Relaxed structures: amorphous SiO2/HfO2 with an oxide layer of 75% In and 25% Y

Each slab has the added oxide between SiO2 below and HfO2 above. Learned potentials melted, quenched and relaxed it. DFT then relaxed only its middle, for up to 12 steps.

A slab (Hf24In6O108Si24Y2), relaxed in r2SCAN:
164
Lattice="10.5 0 0 0 10.5 0 0 0 30" pbc="T T F"
O 4.485 0.013 5.243
O 4.401 7.62 5.306
O 4.502 2.638 5.79
Si 3.951 9.093 5.842
O 2.312 8.982 5.883
O 3.802 5.15 5.985
Si 5.057 1.201 6.24
O 6.688 1.162 6.405
O 2.048 3.235 6.618
Si 3.596 3.694 6.634
Si 4.222 6.594 6.587
O 0.42 6.954 7.02
Si 1.615 8.083 7.093
O 10.227 4.294 7.243
O 8.996 0.065 7.292
O 5.656 6.439 7.329
O 4.698 9.013 7.306
O 8.428 6.353 7.519
O 2.917 7.122 7.501
Si 7.608 0.792 7.721
Si 0.862 3.185 7.718
O 4.47 0.941 7.758
Si 9.959 5.845 7.759
O 0.477 1.61 7.901
O 0.916 9.347 7.893
Si 10.395 0.1 8.154
O 4.059 3.789 8.181
Si 6.963 6.134 8.221
O 6.933 4.547 8.512
Si 5.059 10.08 8.454
O 8.03 2.126 8.593
O 6.671 10.283 8.62
O 1.39 3.783 9.145
O 10.378 6.087 9.294
Si 7.166 3.216 9.392
O 9.835 10.245 9.627
O 5.759 2.487 9.684
Si 4.335 3.229 9.702
O 6.967 6.88 9.676
O 4.344 9.821 9.86
O 3.151 2.193 10.075
Si 1.676 2.768 10.387
O 0.616 1.633 10.696
O 7.725 9.149 10.719
O 7.886 3.518 10.783
Si 10.453 6.469 10.837
Si 9.305 9.443 10.895
O 4.457 4.268 11
Si 6.909 7.794 11.01
O 10.106 8.028 11.089
O 5.332 7.962 11.399
Si 4.255 9.246 11.36
O 9.492 5.412 11.54
O 1.343 6.217 11.619
O 1.551 3.63 11.746
O 2.883 8.584 11.814
Si 8.603 4.179 12.049
O 9.579 10.306 12.23
O 7.513 7.358 12.441
Hf 0.119 1.41 12.61
Si 4.271 3.951 12.634
Si 1.605 4.974 12.625
O 4.883 10.087 12.612
O 3.726 2.48 12.79
O 9.41 3.057 12.86
O 7.588 4.933 13.024
O 3.181 5.163 13.112
O 1.768 0.503 13.186
In 1.558 8.928 13.378
Si 7.8 6.377 13.725
O 5.37 4.213 13.767
Y 4.993 8.094 13.898
In 3.784 0.857 13.954
O 0.866 4.601 13.997
O 9.204 6.633 14.427
O 1.445 7.122 14.369
O 3.28 9.282 14.631
O 6.59 6.776 14.736
O 10.207 1.474 14.78
O 10.375 9.258 14.897
O 5.682 1.602 15.143
In 10.007 3.631 15.257
In 2.579 5.539 15.317
Hf 6.25 3.584 15.434
O 8.056 4.132 15.425
Si 9.753 0.115 15.564
O 8.143 0.055 15.708
O 4.02 7.043 15.691
O 2.677 3.484 15.764
Hf -0.001 7.327 15.799
O 5.533 9.194 16.046
O 3.233 0.821 16.092
O 0.744 5.43 16.517
Hf 6.459 0.496 16.578
Hf 3.411 9.012 16.621
Si 2.941 2.283 16.74
O 5.385 4.796 16.799
Y 5.977 6.997 16.858
O 1.662 8.007 17.014
O 10.303 0.075 17.081
O 6.857 2.564 17.34
O 9.863 3.085 17.341
O 9.021 7.137 17.27
O 4.206 2.61 17.768
O 1.892 1.973 17.974
O 5.269 0.152 18.292
O 4.258 7.726 18.326
In 0.553 4.528 18.385
O 2.591 9.957 18.396
Hf 0.683 0.44 18.717
Hf 8.42 2.582 18.679
Hf 5.479 3.967 18.69
O 7.837 0.575 18.827
O 6.613 5.783 18.818
O 6.883 8.208 18.883
Hf 8.502 6.631 19.024
Hf 3.652 1.066 19.143
In 2.151 7.872 19.13
O 9.114 4.725 19.348
O 0.772 6.368 19.613
O 10.019 1.793 19.755
O 4.29 5.217 19.842
Hf 6.466 10.058 19.844
O 0.48 9.278 19.864
O 6.864 3.102 19.966
O 1.568 3.82 20.124
Hf 5.365 7.08 20.064
O 4.389 2.67 20.346
O 1.977 1.008 20.465
O 4.437 0.075 20.723
O 9.248 7.51 20.767
O 3.542 7.751 20.94
O 6.337 8.551 21.211
Hf 3.247 4.198 21.308
Hf 0.604 2.457 21.352
Hf 0.223 5.951 21.61
O 6.451 6.166 21.688
Hf 5.92 2.466 21.797
Hf 0.069 9.355 21.806
O 6.746 0.347 21.855
O 2.201 5.718 22
Hf 3.104 0.627 22.235
O 10.294 4.051 22.282
Hf 7.967 7.67 22.317
O 10.253 0.883 22.378
O 2.352 2.555 22.407
O 4.986 4.179 22.509
O 1.819 9.682 22.539
O 7.774 2.758 22.573
O 0.733 7.593 22.787
Hf 2.824 7.75 22.79
O 8.909 9.349 22.934
O 9.03 6.092 23.023
O 4.821 1.369 23.059
Hf 8.542 1.008 23.493
Hf 5.628 5.892 23.532
O 3.941 9.483 23.491
Hf 5.86 9.934 23.472
O 6.426 7.962 23.643
Hf 8.667 4.134 23.708
O 3.874 6.623 24.035
O 7.012 4.893 24.506
O 9.265 2.479 24.612
O 7.1 0.315 24.663

A slab (Hf24In6O108Si24Y2), relaxed in r2SCAN:
164
Lattice="10.5 0 0 0 10.5 0 0 0 29" pbc="T T F"
O 0.985 2.749 5.165
O 1.237 5.369 5.292
O 4.037 5.784 5.363
O 2.121 0.061 5.539
O 10.129 0.573 5.54
O 2.299 7.861 5.517
O 9.185 4.072 5.748
Si 2.515 6.272 5.84
O 8.583 8.67 5.845
Si 1.067 1.28 5.874
O 7.373 2.01 5.927
Si 0.334 4.105 5.862
O 6.572 4.59 5.851
O 6.233 7.219 5.911
Si 5.492 5.781 6.177
Si 7.741 3.559 6.379
Si 1.964 9.177 6.414
O 6.373 9.893 6.384
Si 7.108 8.425 6.543
Si 9.562 9.841 6.453
Si 7.122 0.737 6.942
O 0.416 9.106 6.964
O 1.441 1.63 7.443
O 8.574 0.166 7.469
O 0.587 4.054 7.463
O 2.531 6.176 7.458
O 5.068 5.57 7.737
O 2.905 9.26 7.74
O 7.752 3.458 8.034
O 3.155 3.699 8.008
O 7.347 8.009 8.103
O 6.284 1.317 8.199
Si 1.657 3.068 8.18
Si 3.575 5.255 8.292
Si 6.805 2.611 9.061
Si 2.466 9.2 9.363
O 5.575 3.521 9.572
Si 7.688 7.653 9.603
O 1.782 0.144 9.742
O 1.449 3.092 9.78
O 1.333 8.063 9.823
O 3.689 5.403 9.889
O 7.574 6.068 10.005
O 9.227 8.09 9.952
O 3.736 8.992 10.329
O 7.564 2.185 10.406
O 9.906 1.194 10.461
O 6.511 8.312 10.456
Si 4.697 4.338 10.62
Si 0.065 8.191 10.865
Si 0.798 0.522 10.969
Si 8.447 1.08 11.174
O 7.739 10.157 11.179
Si 2.069 3.102 11.279
O 3.697 3.305 11.399
O 5.597 5.237 11.65
Si 7.168 5.841 11.577
O 0.264 9.627 11.612
O 1.538 1.681 11.911
Si 3.905 8.86 11.974
Si 6.9 8.904 11.976
O 1.505 4.327 12.162
O 8.162 4.738 12.165
O 10.366 7.163 12.159
In 10.119 5.075 12.351
O 7.297 7.23 12.46
O 3.62 7.355 12.461
O 5.404 9.319 12.47
O 2.9 9.907 12.684
O 8.659 1.397 12.774
O 7.76 9.353 13.483
Y 4.001 5.675 13.596
Si 8.596 0.229 13.896
O 5.604 4.026 14.049
O 10.123 4.048 14.135
In 9.399 7.859 14.223
O 10.04 10.05 14.219
O 3.21 3.646 14.51
In 1.296 2.993 14.612
In 3.031 10.341 14.638
O 4.724 1.368 14.686
Si 4.672 2.978 14.882
O 0.515 6.583 15.15
O 8.316 6.286 15.208
O 8.031 0.823 15.292
O 1.478 1.135 15.322
O 4.836 6.496 15.41
Y 6.556 5.104 15.729
In 6.173 0.09 15.805
O 1.697 9.147 15.796
Hf 9.851 5.042 15.876
O 4.416 9.474 15.919
Hf 0.146 10.301 16.203
O 9.422 8.62 16.258
O 5.181 3.3 16.406
O 8.264 3.834 16.474
O 6.792 8.635 16.452
O 0.761 3.727 16.555
In 1.144 7.573 16.995
Hf 4.872 7.874 17.003
O 9.959 1.237 17.633
Hf 8.166 7.812 17.608
O 6.455 1.134 17.697
O 9.902 6.337 17.676
O 6.489 6.414 17.68
O 3.032 6.977 17.731
O 2.95 2.115 17.813
Hf 8.194 2.5 17.965
O 0.463 9.351 18.166
Hf 4.776 2.581 18.318
Hf 1.141 2.659 18.286
O 5.339 9.016 18.657
O 6.753 3.592 18.825
O 9.61 3.591 18.889
O 4.385 4.397 19.037
O 8.22 9.261 18.985
O 1.52 4.376 19.198
Hf 9.972 0.024 19.436
Hf 2.965 5.829 19.435
Hf 6.398 10.418 19.437
Hf 6.293 5.423 19.47
Hf 10.12 5.407 19.501
O 8.238 1.238 19.796
O 8.207 6.325 19.795
O 4.976 1.346 19.892
O 0.92 1.381 19.872
O 1.155 6.726 19.946
O 4.757 6.662 19.983
O 2.955 0.11 21.569
O 6.465 0.114 21.567
O 9.966 0.113 21.562
O 2.953 5.362 21.57
O 6.463 5.367 21.567
O 9.96 5.366 21.573
O 2.958 2.634 21.769
O 6.461 2.638 21.759
O 9.959 2.641 21.76
O 2.968 7.887 21.765
O 6.468 7.89 21.757
O 9.971 7.888 21.765
Hf 8.212 1.522 22.048
Hf 1.207 1.52 22.052
Hf 4.711 1.523 22.054
Hf 1.217 6.771 22.059
Hf 4.717 6.774 22.052
Hf 8.217 6.773 22.053
Hf 6.462 4.107 23.148
Hf 6.47 9.356 23.149
Hf 9.97 9.359 23.15
Hf 2.959 4.106 23.154
Hf 9.96 4.106 23.154
Hf 2.968 9.356 23.154
O 1.212 0.145 23.523
O 4.714 0.147 23.522
O 8.221 0.147 23.517
O 1.211 5.395 23.531
O 4.71 5.397 23.52
O 8.208 5.399 23.526
O 1.205 2.954 23.581
O 4.713 2.958 23.579
O 8.209 2.957 23.576
O 1.222 8.203 23.586
O 4.723 8.206 23.581
O 8.217 8.206 23.578

A slab (Hf24In6O108Si24Y2), relaxed in r2SCAN:
164
Lattice="10.5 0 0 0 10.5 0 0 0 29" pbc="T T F"
O 5.09 1.649 5.274
O 2.459 2.173 5.289
O 3.092 10.142 5.256
O 7.808 2.2 5.538
O 2.63 7.328 5.563
Si 3.602 1.123 5.759
O 6.095 4.151 5.8
O 10.441 2.784 5.853
O 2.141 4.635 5.947
O 9.418 0.23 6.017
Si 6.279 2.517 5.99
O 0.182 6.115 6.009
Si 3.26 8.761 6.106
Si 1.507 3.139 6.186
Si 9.194 1.832 6.315
Si 1.749 6.162 6.339
O 4.846 8.746 6.33
O 8.343 5.433 6.446
O 9.32 8.074 6.573
O 6.265 6.781 6.746
Si 6.777 5.261 6.791
Si 9.443 6.507 6.945
O 7.219 9.412 6.869
Si 8.832 9.543 6.97
Si 6.088 8.315 7.236
O 3.617 1.126 7.39
O 6.202 2.205 7.589
O 2.619 8.9 7.584
O 1.699 2.822 7.781
O 8.988 1.961 7.94
O 1.749 6.509 7.947
O 6.53 4.688 8.29
Si 3.077 2.262 8.417
O 4.138 3.494 8.517
O 9.324 9.931 8.468
O 9.465 6.393 8.576
Si 5.746 3.326 8.667
Si 2.61 7.685 8.659
O 5.972 8.357 8.869
O 3.969 6.852 8.972
Si 8.929 0.864 9.159
Si 9.879 5.403 9.806
Si 5.189 7.354 9.907
O 7.504 0.742 10.004
O 3.007 1.853 9.987
O 9.059 3.984 10.027
O 0.914 5.061 10.04
O 2.103 8.28 10.082
O 9.933 1.463 10.282
O 5.942 3.414 10.303
O 5.921 6.095 10.591
O 9.259 6.405 10.933
Si 9.48 2.825 11.09
O 4.561 8.266 11.109
Si 5.316 4.682 11.21
O 3.723 4.763 11.189
Si 3.049 8.793 11.306
Si 3.689 1.319 11.401
O 3.006 10.364 11.428
O 5.341 1.185 11.452
Si 6.976 1.173 11.501
In 1.892 4.09 11.59
O 8.097 2.382 11.951
O 0.111 3.187 12.164
Si 9.73 6.431 12.42
O 3.127 2.217 12.623
O 5.844 4.48 12.735
O 2.384 8.225 12.693
O 7.362 0.265 12.842
O 0.852 6.008 12.751
O 10.038 7.989 12.881
O 8.807 5.516 13.317
Si 1.058 7.563 13.315
O 4.289 9.969 13.877
O 4.169 6.161 14.048
In 8.747 1.343 14.136
Si 5.258 5.022 14.173
In 6.227 9.956 14.518
Y 3.519 1.337 14.795
O 1.253 7.744 14.876
Y 3.625 8.092 14.935
O 6.604 5.609 14.99
O 0.02 1.651 15.075
O 4.908 3.708 15.1
Hf 8.574 4.938 15.122
O 7.977 2.994 15.3
O 8.134 10.264 15.413
O 5.554 1.222 15.556
O 5.812 8.172 15.575
O 10.483 4.569 15.716
O 8.802 6.623 16.248
O 3.014 10.062 16.268
O 2.449 2.767 16.421
Hf 6.229 2.865 16.415
In 0.662 6.508 16.435
Hf 0.5 2.773 16.551
O 2.851 6.678 16.576
Hf 6.764 6.849 16.703
In 8.069 10.179 17.449
O 6.918 4.767 17.46
O 1.086 1.064 17.851
O 7.016 1.383 17.861
O 1.174 8.241 17.946
O 1.346 5.059 17.981
O 7.165 8.418 17.994
O 5.069 3.037 18.116
O 5.192 6.665 18.09
Hf 2.556 10.035 18.129
In 2.988 3.057 18.438
O 9.907 3.039 18.506
Hf 3.022 6.624 18.467
O 3.791 0.984 18.924
O 3.787 8.549 18.991
O 9.444 10.067 19.031
Hf 5.824 4.82 19.213
O 3.787 4.892 19.233
O 9.562 6.508 19.231
Hf 5.731 1.432 19.426
Hf 0.073 1.278 19.506
Hf 0.117 4.846 19.483
Hf 0.005 8.239 19.546
Hf 5.763 8.236 19.475
O 1.482 3 19.984
O 1.507 6.63 20.035
O 1.334 10.076 19.998
O 6.475 10.096 19.972
O 6.679 3.121 20.066
O 6.667 6.527 20.078
O 0.241 1.327 21.636
O 5.49 1.322 21.648
O 0.236 4.822 21.637
O 0.238 8.324 21.638
O 5.487 8.312 21.65
O 5.486 4.816 21.65
O 2.77 1.321 21.832
O 8.018 1.319 21.842
O 2.766 4.825 21.834
O 8.013 4.817 21.85
O 2.767 8.324 21.834
O 8.016 8.319 21.845
Hf 1.652 3.073 22.116
Hf 6.901 3.067 22.137
Hf 1.651 6.574 22.118
Hf 6.901 6.568 22.136
Hf 1.652 10.073 22.118
Hf 6.904 10.069 22.132
Hf 4.236 1.32 23.229
Hf 9.493 1.32 23.227
Hf 4.234 4.821 23.231
Hf 9.493 4.818 23.229
Hf 4.235 8.32 23.231
Hf 9.491 8.32 23.228
O 0.288 3.073 23.594
O 3.089 3.072 23.645
O 5.531 3.067 23.609
O 0.287 6.571 23.595
O 3.089 6.574 23.65
O 5.532 6.565 23.609
O 0.287 10.075 23.593
O 5.531 10.069 23.599
O 8.346 3.067 23.662
O 8.347 6.571 23.658
O 3.088 10.072 23.653
O 8.345 10.071 23.658

A slab (Hf24In6O108Si24Y2), relaxed in r2SCAN:
164
Lattice="10.5 0 0 0 10.5 0 0 0 29" pbc="T T F"
O 4.387 8.602 5.147
O 2.157 7.042 5.287
O 7.006 9.18 5.312
O 1.742 9.541 5.365
O 4.971 0.527 5.557
O 9.665 8.575 5.574
Si 2.89 8.423 5.722
Si 5.517 9.542 5.863
O 5.868 2.868 6.001
O 2.182 4.626 6.026
O 10.315 5.756 5.966
O 10.125 0.453 6.094
O 7.888 6.806 6.07
Si 8.16 8.385 6.145
O 8.047 4.34 6.171
Si 0.329 9.527 6.184
O 3.144 2.26 6.31
Si 1.388 6 6.264
Si 4.702 1.822 6.468
O 0.4 2.81 6.485
Si 8.85 5.644 6.635
Si 1.938 3.24 6.789
Si 7.188 3.207 6.893
O 8.286 2.009 7.049
Si 9.874 1.693 7.066
O 3.113 8.473 7.339
O 5.635 9.435 7.477
O 8.072 8.752 7.74
O 0.643 9.047 7.722
O 1.496 6.551 7.795
O 4.987 1.571 8.061
O 8.966 5.626 8.259
Si 1.843 8.073 8.263
O 1.97 3.516 8.374
O 6.578 3.609 8.363
O 10.328 1.296 8.551
Si 6.776 9.222 8.604
O 7.01 0.337 9.037
Si 6.308 1.823 8.982
O 5.136 5.294 9.768
Si 9.217 5.565 9.829
O 2.048 8.381 9.829
Si 1.252 3.642 9.871
O 10.316 4.387 9.919
O 6.739 8.252 9.851
Si 10.229 1.176 10.196
O 5.933 2.191 10.503
In 4.3 3.599 10.496
O 0.956 2.207 10.582
O 7.779 5.37 10.562
O 9.846 6.867 10.615
O 0.234 10.168 10.663
O 8.808 1.568 10.794
O 2.348 4.393 10.793
Si 6.199 5.569 10.927
Si 1.512 9.273 11.099
O 5.11 9.657 11.242
Si 6.165 8.483 11.357
O 5.766 6.947 11.713
O 3.558 2.291 11.916
O 2.573 10.092 11.929
In 7.465 2.603 12.029
O 5.927 4.427 12.096
Si 10.315 7.009 12.159
O 1.121 8.037 12.224
Hf 4.302 0.51 12.436
O 7.209 8.908 12.503
O 9.015 3.65 12.737
O 0.336 5.591 12.75
Y 2.507 3.884 13.082
O 9.299 7.664 13.198
O 6.045 1.676 13.318
O 3.388 5.914 13.41
Si 10.012 4.418 13.671
Si 7.822 8.057 13.742
In 5.348 5.439 13.989
In 2.349 7.497 14.096
O 7.023 6.75 14.206
O 4.269 10.345 14.237
O 0.785 3.646 14.307
O 4.205 3.378 14.39
Si 5.605 2.58 14.643
O 6.693 3.777 14.763
O 9.34 5.199 14.905
O 7.898 9.135 14.988
O 1.027 7.041 15.647
O 3.208 8.308 15.778
O 5.506 1.713 16.047
O 5.282 5.927 16.056
O 2.375 0.596 16.241
Y 7.563 5.221 16.177
Hf 4.1 10.244 16.205
In 0.299 5.244 16.414
Si 7.358 8.786 16.47
O 5.749 8.79 16.612
O 8.044 7.35 16.868
O 1.013 3.647 17.415
Hf 4.647 7.132 17.408
Hf 1.669 7.963 17.395
In 2.277 2.114 17.527
O 9.201 4.704 17.699
O 6.678 4.122 17.846
O 7.867 9.627 17.77
Hf 5.571 2.509 18.039
O 2.871 6.308 18.026
O 3.447 8.882 18.032
O 0.248 9.331 17.984
O 4.465 0.724 18.148
O 3.784 3.48 18.063
O 0.267 6.751 18.203
Hf 9.164 7.871 18.53
O 10.064 1.787 19.051
Hf 10.334 3.734 19.134
O 5.269 6.242 19.053
O 6.849 1.573 19.223
O 2.084 1.051 19.329
Hf 3.542 4.894 19.486
Hf 0.299 0.064 19.62
Hf 7.045 5.077 19.638
O 8.016 6.788 19.605
Hf 3.516 10.137 19.625
Hf 7.089 10.259 19.629
O 1.766 4.063 20.036
O 5.287 3.866 20.107
O 1.813 9.136 20.15
O 5.391 9.337 20.077
O 8.951 9.394 20.062
O 8.629 3.928 20.172
O 0.058 5.168 21.76
O 3.558 5.168 21.762
O 7.06 5.165 21.761
O 0.066 10.419 21.756
O 3.565 10.414 21.757
O 7.059 10.417 21.759
O 3.561 2.64 21.947
O 7.063 7.887 21.949
O 0.059 2.642 21.954
O 7.056 2.64 21.952
O 0.055 7.891 21.955
O 3.559 7.889 21.958
Hf 1.81 3.758 22.24
Hf 5.308 3.76 22.242
Hf 8.807 3.757 22.242
Hf 1.808 9.005 22.24
Hf 5.312 9.005 22.241
Hf 8.808 9.007 22.24
Hf 0.06 1.17 23.34
Hf 3.562 1.17 23.339
Hf 7.058 1.172 23.343
Hf 0.054 6.42 23.346
Hf 3.556 6.419 23.347
Hf 7.059 6.421 23.344
O 1.806 5.124 23.716
O 5.306 5.127 23.717
O 8.807 5.127 23.716
O 1.813 10.374 23.711
O 5.312 10.377 23.713
O 8.813 10.38 23.708
O 1.813 2.316 23.764
O 5.307 2.321 23.77
O 8.807 2.32 23.769
O 1.803 7.566 23.77
O 5.312 7.569 23.768
O 8.805 7.572 23.775

A slab (Hf24In6O108Si24Y2), relaxed in r2SCAN:
164
Lattice="10.5 0 0 0 10.5 0 0 0 29" pbc="T T F"
O 2.104 0.169 5.337
O 1.002 2.716 5.274
O 2.278 7.878 5.296
O 9.487 4.816 5.391
O 1.642 5.239 5.403
O 3.65 2.209 5.539
O 10.461 9.365 5.598
Si 0.465 4.179 5.816
Si 2.14 1.703 5.889
Si 1.547 9.244 5.878
O 7.857 9.764 5.945
O 6.905 5.936 6.039
O 4.192 6.049 5.981
Si 2.596 6.413 6.001
O 9.032 7.354 5.982
O 5.622 3.816 6.138
O 6.033 1.217 6.311
Si 8.516 5.862 6.252
Si 9.152 8.893 6.41
Si 4.952 2.414 6.487
Si 5.515 5.344 6.654
Si 6.982 0.121 7.013
O 0.287 3.91 7.406
O 2.01 1.713 7.525
O 1.738 9.137 7.481
O 2.138 6.531 7.556
O 8.753 5.523 7.816
O 6.092 9.52 7.843
O 8.085 0.843 7.996
O 4.447 2.524 8.037
O 9.304 9.105 8.046
O 5.449 5.414 8.29
O 3.814 0.083 8.405
Si 2.284 7.912 8.378
Si 9.769 4.477 8.507
Si 3.244 1.565 8.567
O 3.886 8.082 8.627
Si 4.805 9.402 8.814
Si 8.98 10.398 8.97
O 8.822 3.361 9.221
O 0.448 4.702 9.598
O 10.187 0.664 9.731
Si 6.111 6.053 9.65
O 2.557 2.448 9.782
O 6.324 7.624 9.825
O 1.66 7.527 9.854
O 7.487 5.351 10.04
Si 1.678 3.753 10.216
O 2.682 5.015 10.42
O 5.17 9.859 10.363
Si 8.013 3.902 10.53
O 8.346 9.922 10.471
O 5.126 5.45 10.856
O 6.856 2.938 11.026
Si 2.003 6.412 11.01
Si 9.683 0.233 11.281
O 1.02 3.345 11.632
In 6.978 8.684 11.587
O 9.034 4.362 11.683
O 4.312 1.56 11.804
In 5.056 3.375 11.764
Si 4.576 10.47 11.827
O 0.114 9.635 11.922
O 0.743 5.97 11.96
O 3.197 6.928 11.994
O 3.191 9.758 12.136
O 9.171 1.419 12.187
Si 0.027 4.509 12.235
Si 4.627 6.208 12.241
O 5.741 7.252 12.689
O 5.795 9.988 12.796
O 4.457 4.845 13.179
In 1.561 10.031 13.257
O 8.108 8.753 13.54
O 10.347 4.142 13.778
In 9.545 2.147 14.054
O 0.982 1.278 14.26
Y 5.984 8.459 14.592
O 10.059 7.208 14.794
Si 8.977 8.373 14.932
O 1.566 9.107 15.017
O 2.444 3.763 15.18
O 5.536 6.307 15.235
O 8.069 2.49 15.361
Hf 3.887 5.161 15.383
Y 0.547 5.36 15.442
O 2.624 6.702 15.407
O 4.116 9.103 15.566
O 7.681 7.859 15.83
Si 2.686 8.317 15.791
Hf 1.734 2.007 15.937
O 9.414 9.685 15.872
O 0.091 3.066 16.294
In 7.133 5.955 16.431
O 9.093 5.223 16.515
O 3.456 1.274 16.763
Hf 8.754 3.14 17.082
O 4.189 4.61 17.173
O 6.784 4.045 17.444
O 2.6 8.502 17.402
O 0.878 0.864 17.572
O 1.008 5.202 17.693
O 5.552 8.46 17.722
Hf 4.247 9.968 17.651
O 5.783 0.934 17.835
In 4.775 2.775 17.843
Hf 9.806 10.017 17.831
O 0.025 8.07 18.073
O 8.668 1.431 18.197
Hf 9.801 6.127 18.336
O 7.794 6.64 18.433
O 8.115 9.574 18.947
O 8.89 4.359 19.04
O 3.054 2.9 19.078
Hf 6.634 8.141 19.301
Hf 1.793 8.167 19.301
O 3.046 10.059 19.269
Hf 7.071 0.878 19.364
Hf 1.73 1.268 19.411
Hf 2.017 4.714 19.383
Hf 6.996 4.733 19.421
O 2.879 6.503 19.435
O 6.081 2.879 19.759
O 0.474 10.009 19.804
O 0.676 2.931 19.907
O 5.821 6.335 19.922
O 5.753 9.913 19.934
O 0.425 6.328 19.961
O 1.745 1.156 21.524
O 6.992 1.152 21.512
O 1.748 4.654 21.531
O 6.995 4.659 21.515
O 1.745 8.149 21.524
O 6.993 8.151 21.519
O 4.465 1.145 21.713
O 9.72 1.155 21.714
O 4.47 4.648 21.721
O 9.721 4.651 21.718
O 4.469 8.145 21.719
O 9.72 8.153 21.712
Hf 0.338 2.903 22.013
Hf 5.581 2.897 21.996
Hf 0.339 6.402 22.009
Hf 5.587 6.398 22.007
Hf 0.336 9.902 22.004
Hf 5.582 9.897 22.002
Hf 3.001 1.144 23.109
Hf 8.248 1.152 23.098
Hf 3.004 4.645 23.114
Hf 8.248 4.651 23.101
Hf 3.001 8.143 23.11
Hf 8.251 8.152 23.101
O 1.709 2.897 23.488
O 4.152 2.891 23.532
O 6.956 2.904 23.464
O 9.396 2.9 23.534
O 1.709 6.404 23.486
O 4.152 6.394 23.537
O 6.958 6.403 23.48
O 9.398 6.404 23.528
O 1.709 9.901 23.476
O 4.152 9.894 23.534
O 6.957 9.908 23.47
O 9.398 9.902 23.527

A slab (Hf24In6O108Si24Y2), relaxed in r2SCAN:
164
Lattice="10.5 0 0 0 10.5 0 0 0 29" pbc="T T F"
O 3.56 4.599 5.31
O 1.228 3.155 5.513
O 5.62 2.829 5.637
O 6.222 5.467 5.565
O 1.014 5.761 5.663
O 0.452 0.403 5.908
O 6.392 0.08 6.021
Si 5.069 4.354 5.957
Si 2.032 4.522 5.962
O 8.871 6.285 5.978
O 6.923 8.059 6.086
O 0.21 8.219 6.168
Si 7.275 6.494 6.32
Si 0.953 1.858 6.474
Si 10.4 6.647 6.465
Si 6.131 1.59 6.589
Si 10.399 9.663 6.841
Si 7.186 9.444 6.9
O 8.786 9.761 7.011
O 2.431 1.623 7.084
O 7.603 1.926 7.148
O 10.278 2.245 7.528
O 4.848 4.446 7.564
O 2.263 4.556 7.574
O 5.017 1.381 7.742
O 8.531 4.134 7.904
O 7.056 6.276 7.911
Si 8.781 2.547 8.036
O 0.083 6.417 8.075
Si 3.51 1.493 8.276
O 0.661 9.747 8.286
O 6.623 9.384 8.436
Si 3.548 4.322 8.533
Si 7.683 5.137 8.842
O 3.064 0.186 9.085
O 3.448 2.837 9.18
O 8.521 2.027 9.517
Si 1.671 9.973 9.56
O 6.54 4.441 9.73
O 3.566 5.386 9.747
Si 10.291 6.197 9.666
O 8.775 5.707 9.857
Si 6.578 9.268 10.028
O 2.353 8.677 10.294
O 5.079 8.867 10.447
O 0.697 5.15 10.519
O 10.278 7.608 10.463
O 7.645 8.143 10.462
O 0.826 0.41 10.557
O 7.051 0.148 10.754
Si 7.861 1.542 10.903
Si 6.503 4.117 11.324
Si 3.768 5.504 11.342
Si 9.021 8.142 11.336
Si 3.689 8.625 11.254
O 6.667 2.502 11.454
O 0.993 2.755 11.538
Si 0.28 1.3 11.787
O 5.043 4.641 11.835
O 3.784 7.056 11.801
O 9.158 1.601 11.873
Si 0.998 4.322 11.905
O 9.33 9.589 11.937
O 7.668 4.778 12.144
O 2.571 4.828 12.266
O 3.518 9.7 12.431
O 8.658 7.411 12.747
O 0.77 0.694 13.202
O 0.246 4.595 13.288
Hf 8.262 9.543 13.645
Hf 7.991 5.767 13.826
O 6.326 9.565 13.789
In 4.543 0.127 13.871
O 6.306 6.332 14.432
O 9.042 0.553 14.631
Si 0.158 0.797 14.725
Y 2.885 5.463 14.659
O 8.005 3.873 14.91
O 1.757 7.605 14.976
O 9.501 6.017 15.155
O 8.339 8.416 15.242
O 5.038 1.482 15.267
O 0.459 2.274 15.25
Hf 10.103 4.042 15.333
Y 6.086 8.086 15.601
O 3.979 9.471 15.571
In 6.204 3.131 15.712
O 0.811 10.18 15.701
O 4.422 4.416 15.853
O 1.391 4.838 15.94
O 4.023 7.026 15.94
In 10.263 7.894 15.851
Si 2.922 8.259 15.912
O 2.227 8.672 17.316
In 4.743 0.288 17.433
O 9.711 4.034 17.404
O 6.494 9.495 17.377
O 6.571 1.607 17.516
O 6.509 4.224 17.544
O 6.36 6.815 17.529
Hf 4.726 5.453 17.577
O 9.746 9.3 17.602
O 2.811 1.102 17.677
O 9.842 1.292 17.738
O 9.919 6.76 17.654
Hf 1.025 0.001 17.874
Hf 8.127 0.106 18.027
In 1.003 5.356 17.951
In 8.174 5.417 17.989
O 2.892 6.166 18.031
O 4.39 3.804 18.815
O 4.449 9.086 18.874
O 1.25 3.678 19.089
Hf 2.896 2.453 19.228
Hf 9.868 2.728 19.156
Hf 6.372 2.814 19.179
Hf 2.826 7.832 19.206
Hf 6.261 8.078 19.169
Hf 9.835 8.034 19.279
O 1.114 9.16 19.414
O 8.149 3.827 19.481
O 8.025 9.202 19.457
O 1.084 1.284 19.647
O 8.049 1.345 19.64
O 4.71 1.402 19.64
O 4.737 6.657 19.649
O 1.002 6.641 19.722
O 8.102 6.698 19.654
O 2.852 2.524 21.317
O 6.354 2.528 21.314
O 9.846 2.531 21.319
O 2.868 7.774 21.31
O 6.361 7.777 21.31
O 9.854 7.778 21.317
O 6.361 0.002 21.505
O 9.858 0.001 21.509
O 2.86 5.246 21.51
O 6.36 5.249 21.513
O 9.86 5.252 21.52
O 2.857 10.498 21.506
Hf 1.107 1.114 21.8
Hf 4.608 1.116 21.795
Hf 8.108 1.12 21.797
Hf 1.112 6.362 21.8
Hf 4.612 6.365 21.797
Hf 8.108 6.368 21.802
Hf 2.858 3.778 22.903
Hf 6.357 3.778 22.902
Hf 9.855 3.779 22.907
Hf 2.862 9.027 22.895
Hf 6.361 9.03 22.895
Hf 9.859 9.031 22.9
O 1.102 2.482 23.273
O 4.607 2.485 23.27
O 8.101 2.486 23.275
O 1.112 4.924 23.332
O 4.606 4.928 23.328
O 8.107 4.929 23.332
O 1.117 7.733 23.267
O 4.615 7.735 23.268
O 8.105 7.737 23.274
O 1.11 10.174 23.326
O 4.609 10.177 23.32
O 8.111 10.18 23.323
